Relaxed surfaces of PtSb (P63/mmc)

Miller indices refer to the conventional cell with roughly a = 4.2 Å, c = 5.5 Å. A slab's termination, or an adsorbate's site, needn't be the most stable one. Unless it was free, the lattice is the bulk crystal's, which may come from another functional.

A (11-20) slab (10 Pt and 10 Sb atoms), relaxed in r2SCAN:
20
Lattice="5.5282 0 0 0 7.2378 0 0 0 22.6374" pbc="T T F"
Sb 4.146 2.289 7.115
Sb 1.382 4.948 7.115
Pt 0 0 7.51
Pt 2.764 0 7.51
Pt 0 3.619 9.175
Pt 2.764 3.619 9.175
Sb 1.382 1.306 9.293
Sb 4.146 5.932 9.293
Pt 0 0 11.319
Pt 2.764 0 11.319
Sb 4.146 2.425 11.319
Sb 1.382 4.813 11.319
Sb 1.382 1.306 13.345
Sb 4.146 5.932 13.345
Pt 0 3.619 13.463
Pt 2.764 3.619 13.463
Pt 0 0 15.127
Pt 2.764 0 15.127
Sb 4.146 2.289 15.523
Sb 1.382 4.948 15.523

A (11-20) slab with H added as an adsorbate (1 H, 20 Pt and 20 Sb atoms), relaxed in r2SCAN with the first 24 atoms held:
41
Lattice="5.5282 7.2378 0 -5.5282 7.2378 0 0 0 22.6374" pbc="T T F"
Sb -1.382 2.289 5.865
Sb 1.382 4.948 5.865
Sb -1.382 9.527 5.865
Sb 1.382 12.186 5.865
Pt 0 0 6.26
Pt -2.764 7.238 6.26
Pt 0 7.238 6.26
Pt 2.764 7.238 6.26
Pt -2.764 3.619 7.925
Pt 0 3.619 7.925
Pt 2.764 3.619 7.925
Pt 0 10.857 7.925
Sb -1.382 5.932 8.043
Sb 4.146 5.932 8.043
Sb -4.146 8.543 8.043
Sb 1.382 8.543 8.043
Pt 0 0 10.069
Sb -1.382 2.425 10.069
Sb 1.382 4.813 10.069
Pt -2.764 7.238 10.069
Pt 0 7.238 10.069
Pt 2.764 7.238 10.069
Sb -1.382 9.663 10.069
Sb 1.382 12.05 10.069
Sb -1.42 5.956 12.136
Sb 4.184 5.956 12.136
Sb 1.382 8.541 12.071
Sb -4.146 8.578 12.051
Pt 0.001 10.849 12.172
Pt 2.763 10.849 12.172
Pt -0.002 3.654 12.274
Pt 2.767 3.654 12.274
Pt -0.003 7.284 13.884
Pt 2.767 7.284 13.884
Pt 0.006 0.103 13.978
Pt -2.77 7.341 13.978
Sb 1.382 12.184 14.214
Sb -1.437 2.365 14.321
Sb 1.382 4.996 14.301
Sb -1.327 9.603 14.321
H -4.146 7.985 14.892

A (11-20) slab with H added as an adsorbate (1 H, 20 Pt and 20 Sb atoms), relaxed in r2SCAN with the first 24 atoms held:
41
Lattice="5.5282 7.2378 0 -5.5282 7.2378 0 0 0 22.6374" pbc="T T F"
Sb -1.382 2.289 5.865
Sb 1.382 4.948 5.865
Sb -1.382 9.527 5.865
Sb 1.382 12.186 5.865
Pt 0 0 6.26
Pt -2.764 7.238 6.26
Pt 0 7.238 6.26
Pt 2.764 7.238 6.26
Pt -2.764 3.619 7.925
Pt 0 3.619 7.925
Pt 2.764 3.619 7.925
Pt 0 10.857 7.925
Sb -1.382 5.932 8.043
Sb 4.146 5.932 8.043
Sb -4.146 8.543 8.043
Sb 1.382 8.543 8.043
Pt 0 0 10.069
Sb -1.382 2.425 10.069
Sb 1.382 4.813 10.069
Pt -2.764 7.238 10.069
Pt 0 7.238 10.069
Pt 2.764 7.238 10.069
Sb -1.382 9.663 10.069
Sb 1.382 12.05 10.069
Sb -1.392 5.941 12.091
Sb 4.155 5.962 12.117
Sb -4.155 8.513 12.117
Sb 1.392 8.534 12.091
Pt -2.764 3.619 12.153
Pt 0.002 3.62 12.25
Pt 2.764 3.619 12.236
Pt -0.002 10.856 12.25
Pt -2.755 7.214 13.91
Pt 0 7.238 13.879
Pt 2.755 7.261 13.91
Pt 0 0 14.023
Sb -1.435 2.338 14.29
Sb 1.382 4.956 14.279
Sb -1.382 9.52 14.279
Sb 1.435 12.137 14.29
H 0 0 15.615

A (11-20) slab with CO added as an adsorbate (1 C, 1 O, 20 Pt and 20 Sb atoms), relaxed in r2SCAN with the first 24 atoms held:
42
Lattice="5.5282 7.2378 0 -5.5282 7.2378 0 0 0 22.6374" pbc="T T F"
Sb -1.382 2.289 5.865
Sb 1.382 4.948 5.865
Sb -1.382 9.527 5.865
Sb 1.382 12.186 5.865
Pt 0 0 6.26
Pt -2.764 7.238 6.26
Pt 0 7.238 6.26
Pt 2.764 7.238 6.26
Pt -2.764 3.619 7.925
Pt 0 3.619 7.925
Pt 2.764 3.619 7.925
Pt 0 10.857 7.925
Sb -1.382 5.932 8.043
Sb 4.146 5.932 8.043
Sb -4.146 8.543 8.043
Sb 1.382 8.543 8.043
Pt 0 0 10.069
Sb -1.382 2.425 10.069
Sb 1.382 4.813 10.069
Pt -2.764 7.238 10.069
Pt 0 7.238 10.069
Pt 2.764 7.238 10.069
Sb -1.382 9.663 10.069
Sb 1.382 12.05 10.069
Pt -2.764 3.619 12.091
Sb -1.372 5.945 12.076
Sb 1.372 8.531 12.076
Pt 2.764 3.619 12.189
Sb 4.26 5.982 12.175
Sb -4.26 8.493 12.175
Pt 0.009 3.638 12.271
Pt -0.009 10.837 12.271
Pt -2.761 7.187 13.876
Pt 0 7.238 13.894
Pt 2.761 7.289 13.876
Pt 0 0 14.278
Sb -1.508 2.41 14.278
Sb 1.428 4.968 14.263
Sb -1.428 9.508 14.263
Sb 1.508 12.065 14.278
C 0 0 16.181
O 0 0 17.324

A (11-20) slab with CO added as an adsorbate (1 C, 1 O, 20 Pt and 20 Sb atoms), relaxed in r2SCAN with the first 24 atoms held:
42
Lattice="5.5282 7.2378 0 -5.5282 7.2378 0 0 0 22.6374" pbc="T T F"
Sb -1.382 2.289 5.865
Sb 1.382 4.948 5.865
Sb -1.382 9.527 5.865
Sb 1.382 12.186 5.865
Pt 0 0 6.26
Pt -2.764 7.238 6.26
Pt 0 7.238 6.26
Pt 2.764 7.238 6.26
Pt -2.764 3.619 7.925
Pt 0 3.619 7.925
Pt 2.764 3.619 7.925
Pt 0 10.857 7.925
Sb -1.382 5.932 8.043
Sb 4.146 5.932 8.043
Sb -4.146 8.543 8.043
Sb 1.382 8.543 8.043
Pt 0 0 10.069
Sb -1.382 2.425 10.069
Sb 1.382 4.813 10.069
Pt -2.764 7.238 10.069
Pt 0 7.238 10.069
Pt 2.764 7.238 10.069
Sb -1.382 9.663 10.069
Sb 1.382 12.05 10.069
Sb -4.145 8.595 12.048
Sb 1.382 8.52 12.073
Pt -0.005 10.83 12.142
Pt 2.766 10.831 12.142
Sb -1.443 5.973 12.151
Sb 4.207 5.974 12.151
Pt -0.003 3.682 12.284
Pt 2.763 3.685 12.285
Pt -0.011 7.302 13.91
Pt 2.773 7.301 13.91
Pt 0.017 0.13 14.067
Pt -2.784 7.367 14.066
Sb 1.381 12.106 14.206
Sb -1.479 2.414 14.335
Sb 1.38 5.021 14.31
Sb -1.288 9.652 14.334
C -4.148 8.011 15.463
O -4.147 8.397 16.561

A (11-20) slab (20 Pt and 20 Sb atoms), relaxed in r2SCAN with the first 24 atoms held:
40
Lattice="5.5282 7.2378 0 -5.5282 7.2378 0 0 0 22.6374" pbc="T T F"
Sb -1.382 2.289 5.865
Sb 1.382 4.948 5.865
Sb -1.382 9.527 5.865
Sb 1.382 12.186 5.865
Pt 0 0 6.26
Pt -2.764 7.238 6.26
Pt 0 7.238 6.26
Pt 2.764 7.238 6.26
Pt -2.764 3.619 7.925
Pt 0 3.619 7.925
Pt 2.764 3.619 7.925
Pt 0 10.857 7.925
Sb -1.382 5.932 8.043
Sb 4.146 5.932 8.043
Sb -4.146 8.543 8.043
Sb 1.382 8.543 8.043
Pt 0 0 10.069
Sb -1.382 2.425 10.069
Sb 1.382 4.813 10.069
Pt -2.764 7.238 10.069
Pt 0 7.238 10.069
Pt 2.764 7.238 10.069
Sb -1.382 9.663 10.069
Sb 1.382 12.05 10.069
Sb -1.38 5.932 12.092
Sb 4.145 5.935 12.091
Sb -4.145 8.541 12.091
Sb 1.38 8.543 12.092
Pt -2.764 3.619 12.229
Pt -0.001 3.616 12.233
Pt 2.764 3.619 12.227
Pt 0.001 10.86 12.233
Pt 0 0 13.88
Pt -2.765 7.236 13.879
Pt 0 7.238 13.884
Pt 2.765 7.239 13.879
Sb -1.383 2.287 14.281
Sb 1.384 4.953 14.277
Sb -1.384 9.523 14.277
Sb 1.383 12.189 14.281

A (10-10) slab (6 Pt and 6 Sb atoms), relaxed in r2SCAN:
12
Lattice="4.1787 0 0 0 5.5282 0 0 0 23.9303" pbc="T T F"
Sb 0 4.146 7.304
Pt 2.089 2.771 8.475
Pt 2.089 5.522 8.475
Sb 0 1.382 9.478
Sb 2.089 4.146 10.825
Pt 0 0 11.965
Pt 0 2.764 11.965
Sb 2.089 1.382 13.105
Sb 0 4.146 14.453
Pt 2.089 0.007 15.455
Pt 2.089 2.758 15.455
Sb 0 1.382 16.626

A (10-10) slab with H added as an adsorbate (1 H, 12 Pt and 12 Sb atoms), relaxed in r2SCAN with the first 14 atoms held:
25
Lattice="4.1787 5.5282 0 -4.1787 5.5282 0 0 0 23.9303" pbc="T T F"
Sb 0 4.146 6.054
Sb 0 9.674 6.054
Pt -2.089 2.771 7.225
Pt 2.089 2.771 7.225
Pt -2.089 5.522 7.225
Pt 2.089 5.522 7.225
Sb 0 1.382 8.228
Sb 0 6.91 8.228
Sb -2.089 4.146 9.575
Sb 2.089 4.146 9.575
Pt 0 0 10.715
Pt 0 2.764 10.715
Pt 0 5.528 10.715
Pt 0 8.292 10.715
Sb -2.089 6.9 11.882
Sb 2.089 6.92 11.882
Sb 0.03 4.146 13.18
Sb -0.029 9.674 13.181
Pt 2.09 5.554 14.23
Pt -2.089 8.267 14.231
Pt -2.088 2.766 14.309
Pt -2.088 5.525 14.306
H -2.085 4.145 15.413
Sb 0.001 1.381 15.457
Sb 0 6.91 15.457

A (10-10) slab with H added as an adsorbate (1 H, 12 Pt and 12 Sb atoms), relaxed in r2SCAN with the first 14 atoms held:
25
Lattice="4.1787 5.5282 0 -4.1787 5.5282 0 0 0 23.9303" pbc="T T F"
Sb 0 4.146 6.054
Sb 0 9.674 6.054
Pt -2.089 2.771 7.225
Pt 2.089 2.771 7.225
Pt -2.089 5.522 7.225
Pt 2.089 5.522 7.225
Sb 0 1.382 8.228
Sb 0 6.91 8.228
Sb -2.089 4.146 9.575
Sb 2.089 4.146 9.575
Pt 0 0 10.715
Pt 0 2.764 10.715
Pt 0 5.528 10.715
Pt 0 8.292 10.715
Sb -2.079 6.91 11.873
Sb 2.079 6.91 11.874
Sb 0 4.195 13.184
Sb 0 9.628 13.184
Pt -2.065 5.525 14.245
Pt 2.065 5.525 14.245
Pt -2.066 8.296 14.241
Pt 2.066 8.296 14.242
Sb 0 1.383 15.3
Sb 0 6.912 15.415
H 0 1.386 17.014

A (10-10) slab with CO added as an adsorbate (1 C, 1 O, 12 Pt and 12 Sb atoms), relaxed in r2SCAN with the first 14 atoms held:
26
Lattice="4.1787 5.5282 0 -4.1787 5.5282 0 0 0 23.9303" pbc="T T F"
Sb 0 4.146 6.054
Sb 0 9.674 6.054
Pt -2.089 2.771 7.225
Pt 2.089 2.771 7.225
Pt -2.089 5.522 7.225
Pt 2.089 5.522 7.225
Sb 0 1.382 8.228
Sb 0 6.91 8.228
Sb -2.089 4.146 9.575
Sb 2.089 4.146 9.575
Pt 0 0 10.715
Pt 0 2.764 10.715
Pt 0 5.528 10.715
Pt 0 8.292 10.715
Sb -2.09 6.897 11.89
Sb 2.089 6.924 11.889
Sb 0.061 4.146 13.169
Sb -0.063 9.674 13.171
Pt 2.087 5.569 14.255
Pt -2.091 8.251 14.255
Pt -2.09 2.784 14.392
Pt -2.09 5.507 14.392
Sb -0.001 1.38 15.529
Sb -0.002 6.911 15.529
C -2.086 4.146 15.908
O -2.08 4.146 17.075

A (10-10) slab with CO added as an adsorbate (1 C, 1 O, 12 Pt and 12 Sb atoms), relaxed in r2SCAN with the first 14 atoms held:
26
Lattice="4.1787 5.5282 0 -4.1787 5.5282 0 0 0 23.9303" pbc="T T F"
Sb 0 4.146 6.054
Sb 0 9.674 6.054
Pt -2.089 2.771 7.225
Pt 2.089 2.771 7.225
Pt -2.089 5.522 7.225
Pt 2.089 5.522 7.225
Sb 0 1.382 8.228
Sb 0 6.91 8.228
Sb -2.089 4.146 9.575
Sb 2.089 4.146 9.575
Pt 0 0 10.715
Pt 0 2.764 10.715
Pt 0 5.528 10.715
Pt 0 8.292 10.715
Sb 2.09 6.924 11.814
Sb -2.089 6.893 11.951
Sb 0.041 4.31 13.182
Sb -0.04 9.837 13.181
Pt -2.089 2.926 14.003
Pt 2.09 2.891 14.197
Pt 2.09 5.708 14.263
Pt -2.089 5.663 14.559
Sb -0.113 1.698 15.434
Sb 0.115 7.225 15.434
C -2.09 4.973 16.318
O -2.092 4.605 17.401
